Relaxed structures from a DFT study of these cases:
- an O vacancy near the interface of amorphous Al2O3 on bixbyite In2O3(001)
- an O vacancy with added H near the interface of amorphous Al2O3 on bixbyite In2O3(001)

They can include metastable forms and reference structures, such as a clean host or a free molecule. Learned potentials proposed many of the starting structures, and made any amorphous part.

A periodic cell (Al44In48O138), relaxed in r2SCAN:
230
Lattice="10.1571 0 0 0 10.1571 0 0 0 26.5713" pbc="T T T"
O 1.573 1.068 -0.001
O 9.579 3.168 0.007
O 6.56 4 0.142
O 1.953 4.519 0.205
O 3.864 9.407 0.337
In 2.644 7.711 0.926
In 0.087 4.93 1.033
In 7.582 7.702 1.145
In 0.2 9.784 1.081
In 7.874 2.658 1.156
In 2.706 2.79 1.188
In 5.287 5.379 1.181
In 5.259 0.524 1.263
O 9.302 1.2 2.114
O 1.174 6.4 2.137
O 6.296 9.059 2.138
O 4.191 3.995 2.236
O 3.979 6.75 2.306
O 1.708 9.117 2.419
O 3.639 1.311 2.539
O 8.754 4.116 2.49
O 6.746 6.283 2.506
O 9.055 8.614 2.472
O 6.486 1.699 2.642
O 1.37 3.599 2.652
In 7.813 0.086 3.332
In 2.639 5.212 3.304
In 5.492 7.714 3.65
In 9.976 2.656 3.677
In 0.469 7.725 3.651
In 4.898 2.649 3.762
In 2.645 0.129 3.981
In 7.773 5.2 4.044
O 1.337 1.687 4.838
O 6.426 3.656 4.832
O 9.09 6.784 4.807
O 3.99 8.693 4.752
O 8.732 1.247 4.875
O 3.639 4.119 4.912
O 1.718 6.327 4.885
O 6.774 9.159 4.855
O 6.303 6.415 5.235
O 1.236 9.09 5.213
O 4.078 1.309 5.28
O 9.197 4.011 5.265
In 0.142 0.48 6.223
In 2.672 2.688 6.228
In 7.767 2.678 6.227
In 5.206 4.88 6.237
In 0.142 5.566 6.227
In 2.658 7.758 6.214
In 7.74 7.757 6.207
In 5.217 9.943 6.199
O 6.324 1.345 7.175
O 1.256 4.035 7.226
O 4.087 6.422 7.207
O 9.171 9.104 7.181
O 3.628 9.191 7.545
O 1.703 1.271 7.591
O 6.79 4.114 7.569
O 8.719 6.349 7.562
O 6.4 8.734 7.626
O 9.107 1.719 7.651
O 4.011 3.65 7.681
O 1.326 6.803 7.658
In 7.745 0.151 8.395
In 2.672 5.232 8.444
In 4.853 7.779 8.749
In 0.487 2.692 8.775
In 5.569 2.698 8.77
In 9.937 7.778 8.765
In 2.668 0.163 9.106
In 7.751 5.25 9.101
O 6.798 1.287 9.924
O 4.008 1.742 9.939
O 9.112 3.672 9.887
O 6.404 6.829 9.852
O 1.316 8.76 9.892
O 8.713 9.211 9.948
O 1.706 4.126 10.015
O 3.624 6.368 9.985
O 6.352 4.063 10.328
O 9.18 6.435 10.343
O 4.08 9.146 10.311
O 1.245 1.363 10.373
In 5.21 0.52 11.283
In 7.797 2.718 11.282
In 0.127 4.888 11.323
In 5.242 5.614 11.299
In 2.664 7.829 11.298
In 7.724 7.799 11.298
In 0.105 9.991 11.321
In 2.667 2.688 11.359
O 6.284 9.151 12.237
O 4.127 4.048 12.256
O 1.218 6.442 12.337
O 9.182 1.385 12.378
O 6.421 1.8 12.584
O 6.786 6.373 12.615
O 8.773 4.137 12.699
O 4.008 6.903 12.701
O 9.084 8.766 12.677
O 1.671 9.19 12.675
O 3.599 1.304 12.832
O 1.377 3.67 12.813
In 2.713 5.32 13.401
In 7.663 0.175 13.481
In 4.923 2.67 13.799
In 0.384 7.73 13.825
In 10.008 2.71 13.945
In 5.493 7.833 13.911
In 7.805 5.319 14.182
In 2.533 0.08 14.295
O 6.55 3.713 14.944
O 3.859 4.421 14.922
O 8.931 6.896 14.937
O 7.01 8.946 14.867
O 4.211 9.21 14.972
O 1.082 1.417 15.113
O 8.703 1.117 15.193
O 5.964 1.376 15.2
O 2.02 6.321 15.234
O 6.037 6.272 15.265
O 9.057 3.8 15.517
O 1.085 8.914 15.457
Al 7.451 2.306 15.762
Al 5.42 4.768 15.805
Al 4.84 0.331 16.04
Al 7.994 8.058 15.953
Al 10.116 0.192 16.118
O 3.393 1.35 16.25
O 1.415 3.918 16.426
Al 2.828 4.986 16.358
Al 1.608 7.344 16.687
Al 1.878 2.156 16.77
Al 9.85 4.755 16.908
O 9.11 9.066 16.925
O 4.566 4.143 17.187
O 0.1 6.509 17.279
O 7.936 4.936 17.45
O 7.034 7.633 17.354
O 7.352 2.169 17.536
O 5.639 10.022 17.504
O 0.622 1.091 17.559
O 2.931 6.252 17.611
O 1.389 8.563 18.016
Al 7.467 6.304 18.386
Al 9.791 8.131 18.373
Al 5.867 8.462 18.445
O 2.422 2.841 18.507
Al 8.051 3.487 18.529
O 9.84 3.872 18.547
Al 4.152 3.239 18.608
Al 6.548 0.912 18.662
O 4.182 8.207 18.894
O 5.926 6.466 19.201
Al 0.737 0.689 19.3
Al 3.806 6.409 19.29
Al 2.579 8.741 19.28
O 5.006 1.834 19.385
O 8.734 7.013 19.463
Al 1.135 3.546 19.557
O 6.816 9.466 19.552
O 9.71 9.527 19.644
O 6.841 3.943 19.694
O 4.173 4.585 19.737
O 2.447 0.265 19.762
O 7.718 1.506 19.994
O 2.205 7.248 20.122
O 0.342 2.114 20.296
Al 5.884 5.296 20.61
O 1.83 4.707 20.704
Al 8.194 9.88 20.663
Al 3.945 0.996 20.772
Al 6.483 2.58 20.911
O 4.402 6.378 21.194
Al 8.482 6.841 21.253
O 3.092 2.41 21.539
Al 3.616 4.205 21.522
Al 1.545 6.324 21.453
O 5.569 1.206 21.733
Al 9.323 2.282 21.67
O 7.245 5.721 21.696
O 5.432 3.931 21.797
O 7.818 8.418 21.803
O 3.736 9.485 21.777
O 9.988 6.18 21.954
O 9.107 0.548 22.061
O 7.789 3.005 22.067
Al 4 7.727 22.228
O 0.221 3.394 22.61
O 2.356 7.294 22.756
O 1.454 0.923 22.956
Al 1.903 2.789 22.95
Al 6.902 4.233 23.078
O 2.84 4.429 23.124
Al 2.913 10.139 23.191
Al 10.126 0.04 23.413
Al 9.939 4.985 23.372
Al 6.909 8.307 23.368
Al 5.706 1.178 23.485
O 5.196 7.755 23.545
O 0.099 8.53 23.937
O 6.868 10.019 24.014
O 4.077 0.911 24.118
O 8.41 4.691 24.128
O 6.16 2.72 24.166
O 6.092 5.384 24.161
O 7.936 7.371 24.427
O 0.881 5.829 24.497
Al 1.741 7.625 24.489
O 2.508 9.276 24.62
O 1.7 2.98 24.722
O 9.467 1.004 24.804
Al 4.845 6.367 24.917
Al 2.425 4.765 25.041
Al 7.479 5.783 25.253
Al 7.898 0.327 25.406
O 3.137 6.76 25.358
Al 9.436 7.757 25.395
Al 0.45 2.164 25.627
Al 5.333 3.212 25.641
O 4.218 4.593 25.598
Al 3.21 0.409 25.747
O 6.05 6.738 26.29
O 0.874 8.026 26.304
O 8.597 9.119 26.324
O 4.228 1.946 26.44
O 6.916 1.162 26.536
O 8.796 6.314 26.521

A periodic cell (Al44HIn48O138, charge +1), relaxed in r2SCAN:
231
Lattice="10.1571 0 0 0 10.1571 0 0 0 26.5713" pbc="T T T"
O 6.555 4.065 0.115
O 1.965 4.489 0.212
O 3.91 9.448 0.336
In 2.688 7.753 0.948
In 7.906 2.697 1.129
In 0.117 4.947 1.072
In 0.243 9.823 1.093
In 2.734 2.795 1.232
In 7.638 7.741 1.17
In 5.311 0.558 1.258
In 5.362 5.436 1.258
O 9.335 1.24 2.094
O 1.224 6.43 2.131
O 6.338 9.091 2.135
O 4.227 4.026 2.223
O 4.024 6.788 2.33
O 1.751 9.152 2.413
O 3.683 1.332 2.54
O 8.769 4.136 2.479
O 6.808 6.331 2.531
O 9.102 8.656 2.485
O 6.525 1.74 2.618
O 1.391 3.638 2.664
In 7.847 0.122 3.334
In 2.677 5.243 3.322
In 10.001 2.677 3.686
In 0.506 7.749 3.66
In 5.535 7.758 3.675
In 4.936 2.673 3.767
In 2.683 0.152 3.994
In 7.811 5.22 4.065
O 1.368 1.704 4.829
O 6.46 3.678 4.827
O 9.122 6.806 4.804
O 4.018 8.72 4.758
O 8.762 1.273 4.869
O 3.674 4.136 4.904
O 1.747 6.352 4.884
O 6.805 9.19 4.854
O 6.333 6.436 5.238
O 1.267 9.11 5.208
O 4.112 1.333 5.276
O 9.227 4.028 5.262
In 0.169 0.494 6.224
In 2.699 2.705 6.227
In 7.792 2.695 6.233
In 5.234 4.901 6.243
In 0.17 5.584 6.229
In 2.685 7.778 6.221
In 7.768 7.777 6.212
In 5.241 9.964 6.209
O 6.348 1.363 7.177
O 1.281 4.048 7.214
O 4.11 6.439 7.201
O 9.197 9.118 7.174
O 3.652 9.21 7.545
O 1.728 1.284 7.583
O 9.128 1.726 7.644
O 6.81 4.124 7.561
O 8.742 6.358 7.555
O 6.421 8.749 7.624
O 4.034 3.664 7.674
O 1.35 6.817 7.652
In 7.764 0.165 8.397
In 2.693 5.242 8.438
In 0.508 2.705 8.765
In 5.58 2.703 8.771
In 4.871 7.797 8.751
In 9.956 7.785 8.758
In 2.685 0.172 9.105
In 7.776 5.248 9.092
O 6.421 6.824 9.832
O 6.8 1.283 9.933
O 4.018 1.748 9.94
O 9.127 3.673 9.867
O 1.331 8.765 9.886
O 8.726 9.213 9.935
O 1.724 4.132 10.001
O 3.64 6.382 9.971
O 6.364 4.064 10.312
O 9.202 6.439 10.336
O 4.086 9.155 10.318
O 1.256 1.37 10.362
In 5.201 0.536 11.307
In 7.796 2.715 11.265
In 0.154 4.89 11.306
In 5.251 5.612 11.276
In 2.674 7.824 11.293
In 7.73 7.789 11.271
In 0.118 9.998 11.295
In 2.675 2.688 11.357
O 4.13 4.053 12.215
O 6.282 9.133 12.21
O 1.241 6.435 12.35
O 9.187 1.377 12.365
O 6.428 1.813 12.615
O 8.775 4.121 12.636
O 6.797 6.361 12.604
O 9.087 8.774 12.645
O 4.019 6.891 12.683
O 1.668 9.192 12.665
O 1.397 3.668 12.808
O 3.615 1.328 12.859
In 7.672 0.139 13.405
In 2.75 5.302 13.421
In 4.938 2.771 13.811
In 0.384 7.739 13.796
In 9.988 2.729 13.906
In 5.502 7.774 13.895
In 7.889 5.312 14.147
In 2.544 0.072 14.271
O 4.073 4.492 14.892
O 8.907 6.985 14.87
O 6.927 9.008 14.866
O 6.705 3.607 15.016
O 4.139 9.061 14.995
O 1.036 1.396 15.082
O 8.643 1.139 15.177
O 5.753 1.313 15.192
O 2.065 6.255 15.265
O 6.208 6.275 15.296
O 9.343 4.141 15.352
O 1.108 8.888 15.46
Al 7.23 2.042 15.761
Al 7.876 8.021 15.904
Al 10.07 0.148 16.041
Al 4.754 0.181 16.052
Al 5.843 4.753 16.1
O 3.299 1.155 16.304
Al 3.069 4.977 16.326
O 1.649 3.873 16.434
Al 1.866 2.069 16.745
Al 0.076 4.772 16.71
Al 1.651 7.354 16.653
O 9.065 9.019 16.838
O 4.587 4.053 17.182
O 0.126 6.489 17.219
O 7.342 4.894 17.311
O 6.989 7.695 17.41
O 0.506 1.075 17.496
O 7.283 2.098 17.536
O 5.6 9.998 17.533
O 3.008 6.263 17.602
O 1.309 8.514 18.049
Al 7.955 3.552 18.332
O 9.742 3.931 18.291
Al 9.695 8.043 18.276
Al 7.336 6.291 18.36
O 2.378 2.692 18.512
Al 5.758 8.456 18.512
Al 4.084 3.175 18.602
Al 6.496 0.873 18.707
O 4.058 8.27 18.987
Al 0.349 0.66 19.186
O 5.822 6.505 19.216
Al 3.777 6.396 19.304
Al 1.022 3.521 19.39
O 8.685 6.875 19.403
Al 2.403 8.612 19.381
O 4.983 1.805 19.455
O 9.447 9.452 19.538
O 6.919 3.964 19.689
O 4.179 4.549 19.701
O 6.615 9.46 19.687
O 1.917 0.088 19.973
O 7.679 1.446 20.015
O 0.168 2.144 20.163
O 2.182 7.11 20.208
O 1.768 4.596 20.524
Al 5.892 5.305 20.622
Al 8.077 9.835 20.706
H 1.791 0.277 20.924
Al 6.586 2.63 20.916
Al 4.266 1.058 20.984
O 4.392 6.336 21.217
Al 8.541 6.776 21.233
Al 3.633 4.175 21.415
Al 9.305 2.268 21.649
O 3.186 2.369 21.587
Al 1.665 6.096 21.606
O 7.256 5.713 21.698
O 3.768 9.571 21.724
O 5.779 1.23 21.843
O 5.442 3.917 21.772
O 7.854 8.358 21.81
O 9.129 0.522 22.027
O 10.036 6.109 21.972
O 7.829 3.045 22.087
Al 4.028 7.735 22.209
O 0.2 3.352 22.599
O 1.49 0.885 22.814
O 2.623 4.63 22.829
O 2.396 7.382 22.789
Al 1.883 2.826 22.862
Al 6.929 4.262 23.101
Al 2.965 10.156 23.214
Al 10.156 0.032 23.393
Al 9.941 4.96 23.399
Al 6.957 8.287 23.389
O 5.217 7.809 23.521
Al 5.825 1.188 23.596
O 0.115 8.534 23.943
O 6.967 10.01 24.041
O 4.162 0.899 24.119
O 6.122 5.442 24.146
O 6.203 2.772 24.188
O 8.419 4.69 24.164
O 0.891 5.831 24.516
O 7.966 7.368 24.466
Al 1.767 7.691 24.517
O 1.777 3.021 24.63
O 2.491 9.366 24.651
O 9.553 1.03 24.783
Al 4.848 6.378 24.918
Al 2.389 4.829 25.091
Al 7.485 5.785 25.297
Al 7.995 0.343 25.426
O 4.173 4.6 25.399
O 3.149 6.808 25.39
Al 9.47 7.754 25.416
Al 0.52 2.224 25.603
Al 5.319 3.276 25.625
Al 3.253 0.464 25.771
O 6.043 6.747 26.3
O 0.914 8.043 26.303
O 8.662 9.138 26.343
O 4.263 1.994 26.433
O 6.971 1.191 26.509
O 9.615 3.211 26.54
O 1.627 1.139 26.568
O 8.817 6.328 26.555

A periodic cell (Al44HIn48O138, charge +1), relaxed in r2SCAN:
231
Lattice="10.1571 0 0 0 10.1571 0 0 0 26.5713" pbc="T T T"
O 1.589 1.217 0.038
O 6.478 4.08 0.093
O 1.867 4.372 0.162
O 3.837 9.523 0.274
In 2.689 7.801 0.948
In 7.845 2.713 1.114
In 0.08 4.962 1.095
In 0.196 9.836 1.093
In 5.283 0.582 1.201
In 7.588 7.766 1.154
In 2.707 2.792 1.285
In 5.344 5.464 1.277
O 9.299 1.26 2.08
O 1.221 6.438 2.113
O 6.287 9.116 2.118
O 4.195 4.053 2.224
O 4.007 6.818 2.341
O 1.723 9.174 2.404
O 3.677 1.333 2.536
O 8.724 4.142 2.48
O 6.793 6.355 2.533
O 9.067 8.667 2.47
O 6.488 1.756 2.588
O 1.355 3.672 2.68
In 7.811 0.141 3.321
In 2.662 5.267 3.337
In 0.484 7.761 3.649
In 9.967 2.687 3.687
In 5.518 7.778 3.684
In 4.92 2.683 3.767
In 2.665 0.161 3.997
In 7.79 5.234 4.071
O 1.349 1.714 4.819
O 6.444 3.684 4.824
O 9.107 6.819 4.797
O 3.998 8.735 4.761
O 6.787 9.203 4.846
O 8.736 1.281 4.86
O 3.66 4.145 4.902
O 1.724 6.372 4.879
O 6.319 6.447 5.239
O 1.246 9.12 5.199
O 4.098 1.343 5.272
O 9.207 4.04 5.26
In 0.152 0.504 6.221
In 2.684 2.712 6.229
In 7.777 2.704 6.237
In 5.221 4.908 6.248
In 0.155 5.593 6.23
In 2.667 7.79 6.225
In 7.757 7.79 6.213
In 5.226 9.976 6.217
O 6.337 1.37 7.182
O 1.268 4.055 7.203
O 4.096 6.449 7.195
O 9.185 9.127 7.174
O 3.641 9.216 7.545
O 1.718 1.285 7.577
O 9.118 1.734 7.638
O 6.8 4.133 7.558
O 8.73 6.368 7.551
O 1.337 6.825 7.648
O 6.411 8.758 7.621
O 4.026 3.669 7.67
In 7.755 0.173 8.405
In 2.684 5.249 8.437
In 0.502 2.707 8.764
In 5.572 2.71 8.78
In 4.866 7.799 8.754
In 9.95 7.792 8.764
In 2.679 0.172 9.108
In 7.773 5.253 9.094
O 6.42 6.832 9.835
O 6.794 1.286 9.945
O 4.018 1.738 9.929
O 9.119 3.668 9.868
O 1.331 8.764 9.889
O 8.724 9.22 9.937
O 1.718 4.131 9.984
O 3.638 6.386 9.964
O 6.373 4.069 10.306
O 9.197 6.441 10.332
O 4.091 9.156 10.318
O 1.253 1.369 10.357
In 5.198 0.536 11.325
In 2.685 2.686 11.346
In 7.788 2.716 11.28
In 0.144 4.884 11.299
In 5.254 5.611 11.279
In 2.685 7.823 11.297
In 7.729 7.798 11.277
In 0.12 10.002 11.304
O 4.148 4.035 12.17
O 6.285 9.136 12.237
O 1.24 6.431 12.339
O 9.181 1.375 12.381
O 6.429 1.817 12.643
O 8.76 4.123 12.643
O 6.809 6.371 12.609
O 9.095 8.772 12.646
O 4.032 6.88 12.683
O 1.681 9.189 12.664
O 3.633 1.306 12.846
O 1.366 3.654 12.755
In 7.676 0.134 13.43
In 2.744 5.273 13.374
In 0.401 7.74 13.791
In 4.934 2.741 13.858
In 9.995 2.735 13.911
In 5.524 7.749 13.923
In 7.881 5.317 14.15
In 2.574 0.061 14.268
O 3.846 4.266 14.814
O 8.931 6.988 14.887
O 6.983 8.97 14.895
O 4.159 9.032 15.002
O 1.074 1.409 15.065
O 6.739 3.566 15.104
O 8.692 1.118 15.212
O 5.811 1.245 15.223
O 2.136 6.285 15.247
O 9.354 4.17 15.346
O 6.117 6.152 15.257
O 1.111 8.896 15.455
Al 7.268 1.993 15.801
Al 8.008 8.082 15.951
Al 4.782 0.129 16.081
Al 10.139 0.172 16.075
Al 6.029 4.74 16.247
O 3.354 1.164 16.266
Al 3.07 4.939 16.276
O 1.622 3.872 16.418
Al 1.69 7.331 16.648
Al 1.926 2.092 16.692
Al 0.086 4.791 16.712
O 9.145 9.066 16.947
O 4.643 4.084 17.122
O 0.133 6.521 17.214
O 7.463 4.875 17.403
O 7.066 7.597 17.353
O 0.634 1.089 17.503
O 7.35 2.031 17.588
O 2.861 6.123 17.637
O 5.563 9.881 17.585
O 1.487 8.516 18.038
O 9.792 3.95 18.319
Al 8.031 3.487 18.389
Al 7.612 6.327 18.394
Al 9.897 8.116 18.353
O 2.462 2.758 18.473
Al 5.844 8.268 18.547
Al 4.184 3.184 18.551
Al 6.518 0.79 18.703
O 4.154 7.963 18.997
Al 0.801 0.707 19.21
O 5.053 1.803 19.384
Al 1.118 3.585 19.351
Al 3.364 6.196 19.391
O 6.234 6.569 19.407
Al 2.622 8.703 19.37
O 8.914 6.966 19.455
O 4.325 4.55 19.648
O 6.814 9.372 19.565
O 9.78 9.541 19.647
O 2.481 0.265 19.753
O 7.003 3.843 19.752
O 7.758 1.358 20.15
O 0.314 2.167 20.161
O 1.913 4.869 20.268
O 2.123 7.317 20.325
Al 5.981 5.269 20.577
Al 8.202 9.751 20.608
Al 3.948 1.012 20.749
Al 6.498 2.522 20.945
O 4.292 6.219 21.234
Al 8.58 6.765 21.253
Al 3.719 4.256 21.419
Al 9.253 2.268 21.536
O 3.132 2.494 21.464
H 0.028 0.183 21.563
O 7.338 5.641 21.734
Al 1.683 6.165 21.662
O 3.768 9.459 21.728
O 5.52 1.201 21.758
O 5.478 3.923 21.781
O 7.908 8.364 21.79
O 10.069 6.112 22
O 9.388 0.453 22.051
O 7.753 2.856 22.182
Al 4.022 7.696 22.178
O 0.146 3.387 22.47
Al 1.829 2.825 22.732
O 2.513 4.65 22.714
O 1.564 0.946 22.77
O 2.431 7.378 22.899
Al 6.92 4.224 23.098
Al 2.994 10.123 23.156
Al 9.931 4.945 23.384
Al 6.972 8.302 23.353
Al 5.759 1.169 23.502
O 5.242 7.77 23.476
Al 0.402 10.126 23.772
O 6.987 10.047 23.948
O 0.064 8.422 23.95
O 4.169 0.752 24.163
O 6.096 2.746 24.159
O 8.415 4.665 24.167
O 6.093 5.389 24.176
O 1.699 3.006 24.532
O 0.905 5.794 24.535
O 7.915 7.351 24.462
Al 1.729 7.651 24.581
O 2.139 9.571 24.6
O 9.609 1.022 24.858
Al 4.825 6.419 24.903
Al 2.295 4.705 25.052
O 4.063 4.663 25.299
Al 7.456 5.763 25.295
Al 7.978 0.359 25.375
Al 9.408 7.736 25.431
O 3.197 7.015 25.475
Al 5.24 3.346 25.562
Al 0.496 2.313 25.658
Al 3.182 0.567 25.752
O 6.018 6.753 26.301
O 0.862 8.049 26.32
O 8.611 9.144 26.315
O 4.197 2.07 26.394
O 6.956 1.188 26.48
O 9.523 3.27 26.529
O 8.779 6.326 26.557

A periodic cell (Al44HIn48O138, net moment 1 μB), relaxed in r2SCAN:
231
Lattice="10.1571 0 0 0 10.1571 0 0 0 26.5713" pbc="T T T"
O 1.602 1.147 0.126
O 6.507 4.09 0.086
O 3.865 9.522 0.25
In 2.705 7.812 0.917
In 7.827 2.703 1.143
In 0.075 4.916 1.054
In 0.199 9.836 1.11
In 5.303 0.551 1.206
In 7.597 7.744 1.165
In 2.739 2.736 1.315
In 5.339 5.451 1.264
O 1.248 6.383 2.039
O 9.301 1.253 2.093
O 6.305 9.098 2.126
O 4.195 4.03 2.212
O 4.011 6.809 2.317
O 1.736 9.133 2.396
O 3.708 1.295 2.55
O 8.739 4.136 2.484
O 6.793 6.332 2.527
O 9.083 8.647 2.463
O 6.493 1.74 2.599
O 1.364 3.669 2.634
In 7.825 0.128 3.337
In 2.676 5.256 3.329
In 0.501 7.726 3.623
In 9.98 2.687 3.686
In 5.521 7.762 3.685
In 4.934 2.667 3.782
In 2.671 0.139 4.002
In 7.801 5.228 4.071
O 1.363 1.713 4.805
O 6.454 3.679 4.827
O 9.118 6.812 4.789
O 4.004 8.723 4.762
O 6.793 9.195 4.849
O 8.748 1.277 4.868
O 3.669 4.139 4.895
O 1.73 6.364 4.857
O 6.33 6.442 5.238
O 1.245 9.107 5.188
O 4.101 1.336 5.279
O 9.222 4.034 5.26
In 0.162 0.498 6.217
In 2.691 2.71 6.229
In 7.788 2.703 6.241
In 5.229 4.909 6.247
In 0.162 5.59 6.229
In 2.671 7.788 6.221
In 7.769 7.788 6.211
In 5.235 9.973 6.219
O 6.342 1.372 7.185
O 1.278 4.056 7.208
O 4.103 6.45 7.196
O 9.194 9.126 7.178
O 3.647 9.216 7.546
O 1.722 1.286 7.574
O 9.126 1.734 7.644
O 6.809 4.136 7.562
O 8.742 6.368 7.553
O 1.347 6.824 7.645
O 6.422 8.757 7.624
O 4.032 3.672 7.672
In 7.762 0.175 8.403
In 2.694 5.252 8.438
In 4.873 7.804 8.749
In 0.506 2.713 8.762
In 5.581 2.717 8.777
In 9.961 7.796 8.76
In 2.687 0.181 9.104
In 7.78 5.261 9.093
O 6.427 6.841 9.841
O 6.806 1.295 9.946
O 4.024 1.754 9.939
O 9.131 3.684 9.876
O 1.337 8.773 9.891
O 8.73 9.229 9.943
O 1.726 4.143 9.997
O 3.646 6.392 9.974
O 6.379 4.079 10.316
O 9.206 6.454 10.339
O 4.098 9.167 10.32
O 1.261 1.382 10.36
In 5.209 0.548 11.313
In 2.686 2.702 11.347
In 7.805 2.73 11.273
In 0.158 4.903 11.303
In 5.264 5.628 11.28
In 2.689 7.836 11.292
In 7.736 7.808 11.275
In 0.124 10.014 11.295
O 4.148 4.061 12.189
O 6.288 9.15 12.236
O 9.2 1.393 12.387
O 1.249 6.447 12.354
O 6.441 1.833 12.629
O 6.815 6.386 12.619
O 8.782 4.139 12.658
O 4.036 6.906 12.695
O 9.097 8.786 12.654
O 1.681 9.207 12.664
O 1.395 3.676 12.792
O 3.633 1.339 12.862
In 7.686 0.156 13.414
In 2.758 5.301 13.396
In 4.949 2.787 13.821
In 0.405 7.761 13.792
In 10.007 2.757 13.919
In 5.521 7.785 13.917
In 7.901 5.34 14.156
In 2.556 0.096 14.257
O 3.968 4.391 14.85
O 8.949 6.998 14.911
O 6.978 9.004 14.882
O 4.151 9.096 15.013
O 1.081 1.44 15.101
O 6.746 3.61 15.061
O 8.693 1.141 15.208
O 5.808 1.311 15.19
O 6.157 6.22 15.278
O 2.123 6.305 15.261
O 9.367 4.173 15.384
O 1.114 8.926 15.454
Al 7.276 2.041 15.773
Al 7.982 8.089 15.928
Al 4.767 0.224 16.054
Al 10.13 0.193 16.087
Al 5.966 4.754 16.186
O 3.358 1.241 16.334
Al 3.101 4.996 16.298
O 1.658 3.923 16.445
Al 1.712 7.378 16.648
Al 1.902 2.129 16.739
Al 0.101 4.811 16.742
O 9.121 9.07 16.923
O 4.64 4.095 17.165
O 0.186 6.532 17.258
O 7.031 7.651 17.35
O 7.432 4.898 17.362
O 0.598 1.113 17.529
O 5.629 9.999 17.512
O 7.352 2.096 17.552
O 3.035 6.253 17.608
O 1.434 8.565 18.012
Al 9.84 8.108 18.325
Al 8.011 3.537 18.379
O 9.786 3.988 18.363
Al 7.439 6.323 18.374
Al 5.841 8.443 18.434
O 2.402 2.797 18.523
Al 4.13 3.197 18.572
Al 6.538 0.872 18.684
O 4.182 8.207 18.951
Al 0.743 0.704 19.242
O 5.925 6.473 19.231
Al 3.811 6.393 19.29
Al 2.573 8.732 19.318
O 5.019 1.814 19.376
Al 1.078 3.588 19.45
O 8.753 6.96 19.426
O 6.802 9.414 19.541
O 9.732 9.513 19.631
O 6.933 3.893 19.714
O 4.198 4.55 19.693
O 2.431 0.265 19.76
O 7.696 1.416 20.067
O 0.262 2.164 20.196
O 2.199 7.245 20.164
O 1.801 4.705 20.618
Al 5.903 5.251 20.588
Al 8.177 9.813 20.609
Al 3.952 0.962 20.729
Al 6.467 2.541 20.915
O 4.367 6.295 21.205
Al 8.497 6.806 21.241
O 3.097 2.383 21.447
Al 3.616 4.183 21.45
Al 1.574 6.287 21.491
Al 9.253 2.301 21.594
O 5.536 1.184 21.742
O 7.251 5.691 21.686
O 3.757 9.428 21.724
H 10.117 0.237 21.793
O 5.425 3.906 21.765
O 7.846 8.396 21.778
O 9.207 0.52 21.988
O 10.003 6.157 21.963
O 7.735 2.931 22.126
Al 4.03 7.685 22.208
O 0.175 3.362 22.555
O 1.461 0.787 22.702
Al 1.843 2.684 22.748
O 2.392 7.295 22.821
O 2.754 4.363 23.002
Al 6.865 4.234 23.087
Al 2.976 10.108 23.137
Al 9.918 4.95 23.356
Al 6.953 8.341 23.368
Al 5.75 1.176 23.495
O 5.228 7.793 23.509
O 0.083 8.383 23.954
Al 0.515 10.077 23.994
O 6.982 10.072 23.971
O 4.152 0.759 24.124
O 6.079 2.76 24.147
O 8.38 4.709 24.106
O 6.04 5.385 24.177
O 7.899 7.362 24.447
O 1.814 2.666 24.519
O 0.978 5.668 24.474
Al 1.713 7.519 24.565
O 2.174 9.555 24.621
O 9.659 1.005 24.95
Al 2.377 4.454 24.869
Al 4.819 6.432 24.942
Al 7.436 5.765 25.286
Al 8.001 0.382 25.392
O 3.222 7.066 25.441
Al 9.384 7.74 25.439
O 4.063 4.675 25.49
Al 5.262 3.342 25.592
Al 3.195 0.584 25.748
Al 0.596 2.399 25.801
O 6.032 6.759 26.3
O 0.861 7.981 26.283
O 8.606 9.137 26.322
O 4.22 2.05 26.392
O 6.947 1.191 26.48
O 9.415 3.259 26.491
O 1.682 3.994 26.519
O 8.777 6.311 26.525
